Relaxed structures: I4/mmm MoSi2(001) on P-3m1 Ta2C(0001)

5 cells of MoSi2(001) on 6 of Ta2C(0001), with [100] along [11-20]; the film is strained by +0.8% and −3.0% in the plane and +0.7% along its normal. The learned potential PET-MAD placed the film on the substrate, for up to three pairs of terminations. DFT then relaxed up to 6 Å on each side of the interface, with the rest of the substrate held and the rest of the film rigid, and the same atoms of each slab alone.

The interface (18 C, 15 Mo, 30 Si and 36 Ta atoms), relaxed in r2SCAN+rVV10:
99
Lattice="3.1026 0 0 0 16.1217 0 0 0 38.4" pbc="T T F"
Ta 1.552 0.9 6.904
Ta 0.001 3.587 6.904
Ta 1.552 6.274 6.904
Ta 0.001 8.961 6.904
Ta 1.552 11.648 6.904
Ta 0.001 14.335 6.904
C 0.005 0.004 8.171
C 1.556 2.691 8.171
C 0.005 5.378 8.171
C 1.556 8.065 8.171
C 0.005 10.752 8.171
C 1.556 13.439 8.171
Ta 0.005 1.795 9.416
Ta 1.556 4.482 9.416
Ta 0.005 7.169 9.416
Ta 1.556 9.856 9.416
Ta 0.005 12.543 9.416
Ta 1.556 15.23 9.416
Ta 1.551 0.896 11.832
Ta 0 3.583 11.832
Ta 1.551 6.269 11.832
Ta 0 8.957 11.832
Ta 1.551 11.643 11.832
Ta 0 14.33 11.832
C 0 0 13.084
C 1.551 2.687 13.084
C 0 5.374 13.084
C 1.551 8.061 13.084
C 0 10.748 13.084
C 1.551 13.435 13.084
Ta 0 1.791 14.336
Ta 1.551 4.478 14.336
Ta 0 7.165 14.336
Ta 1.551 9.852 14.336
Ta 0 12.539 14.336
Ta 1.551 15.226 14.336
Ta 3.102 3.57 16.691
Ta 1.55 6.28 16.708
Ta 1.55 0.873 16.768
Ta 3.102 8.941 16.793
Ta 1.55 11.627 16.867
Ta 3.102 14.309 16.855
C 1.55 2.697 17.914
C 3.102 5.323 17.859
C 3.102 0.041 18.02
C 1.55 8.02 18.035
C 3.102 10.695 18.07
C 1.55 13.476 18.145
Ta 3.102 1.929 19.176
Ta 1.55 4.479 19.153
Ta 3.102 6.997 19.193
Ta 1.55 9.756 19.372
Ta 3.101 12.521 19.374
Ta 1.55 15.341 19.354
Si 3.101 4.453 21.209
Si 3.1 0.879 21.346
Si 3.1 8.175 21.311
Si 3.1 14.298 21.328
Si 3.1 10.831 21.355
Mo 1.549 2.829 22.428
Mo 1.549 6.186 22.36
Mo 1.549 12.563 22.505
Mo 1.549 9.415 22.681
Mo 1.549 15.703 22.676
Si 3.1 4.506 23.708
Si 3.1 1.282 23.845
Si 3.1 7.702 23.825
Si 3.1 11.018 23.889
Si 3.1 14.11 23.883
Si 1.548 2.902 25.126
Si 1.548 6.104 25.124
Si 1.548 9.338 25.205
Si 1.548 12.566 25.186
Si 1.548 15.785 25.204
Mo 3.099 1.279 26.468
Mo 3.099 4.503 26.468
Mo 3.099 7.727 26.468
Mo 3.099 10.952 26.468
Mo 3.099 14.176 26.468
Si 1.548 2.891 27.747
Si 1.548 6.115 27.747
Si 1.548 9.34 27.747
Si 1.548 12.564 27.747
Si 1.548 15.788 27.747
Si 0.001 1.277 29.058
Si 0.001 4.501 29.058
Si 0.001 7.726 29.058
Si 0.001 10.95 29.058
Si 0.001 14.174 29.058
Mo 1.551 2.888 30.309
Mo 1.551 6.113 30.309
Mo 1.551 9.337 30.309
Mo 1.551 12.561 30.309
Mo 1.551 15.786 30.309
Si 0.003 1.275 31.571
Si 0.003 4.5 31.571
Si 0.003 7.724 31.571
Si 0.003 10.948 31.571
Si 0.003 14.173 31.571

The strained slab of I4/mmm MoSi2(001) alone (15 Mo and 30 Si atoms), relaxed in r2SCAN+rVV10:
45
Lattice="3.1026 0 0 0 16.1217 0 0 0 24" pbc="T T F"
Si 3.097 1.275 6.88
Si 3.097 4.499 6.88
Si 3.097 7.723 6.88
Si 3.097 10.948 6.88
Si 3.097 14.172 6.88
Mo 1.546 2.887 8.099
Mo 1.546 6.111 8.099
Mo 1.546 9.335 8.099
Mo 1.546 12.56 8.099
Mo 1.546 15.784 8.099
Si 3.097 1.275 9.385
Si 3.097 4.499 9.385
Si 3.097 7.723 9.385
Si 3.097 10.948 9.385
Si 3.097 14.172 9.385
Si 1.545 2.887 10.693
Si 1.545 6.111 10.693
Si 1.545 9.336 10.693
Si 1.545 12.56 10.693
Si 1.545 15.784 10.693
Mo 3.096 1.275 12.002
Mo 3.096 4.499 12.002
Mo 3.096 7.723 12.002
Mo 3.096 10.948 12.002
Mo 3.096 14.172 12.002
Si 1.545 2.887 13.282
Si 1.545 6.112 13.282
Si 1.545 9.336 13.282
Si 1.545 12.56 13.282
Si 1.545 15.784 13.282
Si 3.1 1.273 14.592
Si 3.1 4.497 14.592
Si 3.1 7.722 14.592
Si 3.1 10.946 14.592
Si 3.1 14.171 14.592
Mo 1.548 2.885 15.843
Mo 1.548 6.109 15.843
Mo 1.548 9.333 15.843
Mo 1.548 12.557 15.843
Mo 1.548 15.782 15.843
Si 3.102 1.272 17.105
Si 3.102 4.496 17.105
Si 3.102 7.72 17.105
Si 3.102 10.944 17.105
Si 3.102 14.169 17.105
